Relaxed crystal structures

Y5In3 (P63/mcm), no spin, relaxed in r2SCAN:
{"group": "P6_3/mcm", "cell": {"a": 9.057, "c": 6.629}, "sites": [["Y", "4d", "1/3", "2/3", 0], ["Y", "6g", 0.2401, 0, 0.25], ["In", "6g", 0.5996, 0, 0.25]]}

Y5AgSn3 (P63/mcm), relaxed in r2SCAN:
{"group": "P6_3/mcm", "cell": {"a": 9.177, "c": 6.637}, "sites": [["Y", "4d", "1/3", "2/3", 0], ["Y", "6g", 0.2717, 0, 0.25], ["Sn", "6g", 0.6173, 0, 0.25], ["Ag", "2b", 0, 0, 0]]}

Y2Sn (P63/mmc), relaxed in r2SCAN:
{"group": "P6_3/mmc", "cell": {"a": 5.394, "c": 6.607}, "sites": [["Y", "2a", 0, 0, 0], ["Y", "2d", "1/3", "2/3", 0.75], ["Sn", "2c", "1/3", "2/3", 0.25]]}

Y5AgSn2 (Cmcm), relaxed in r2SCAN:
{"group": "Cmcm", "cell": {"a": 15.631, "b": 8.807, "c": 6.57}, "sites": [["Y", "8e", 0.334, 0, 0], ["Y", "4c", 0, 0.2498, 0.25], ["Y", "8g", 0.1185, 0.8737, 0.25], ["Ag", "4c", 0, 0.5966, 0.25], ["Sn", "8g", 0.3033, 0.6936, 0.25]]}

Y5Sn3 (P63/mcm), no spin, relaxed in r2SCAN:
{"group": "P6_3/mcm", "cell": {"a": 8.957, "c": 6.593}, "sites": [["Y", "4d", "1/3", "2/3", 0], ["Y", "6g", 0.24, 0, 0.25], ["Sn", "6g", 0.6059, 0, 0.25]]}

Y2Ag (Pnma), relaxed in r2SCAN:
{"group": "Pnma", "cell": {"a": 7.087, "b": 5.094, "c": 9.02}, "sites": [["Y", "4c", 0.6477, 0.25, 0.0821], ["Y", "4c", 0.5162, 0.25, 0.6803], ["Ag", "4c", 0.2392, 0.25, 0.0993]]}
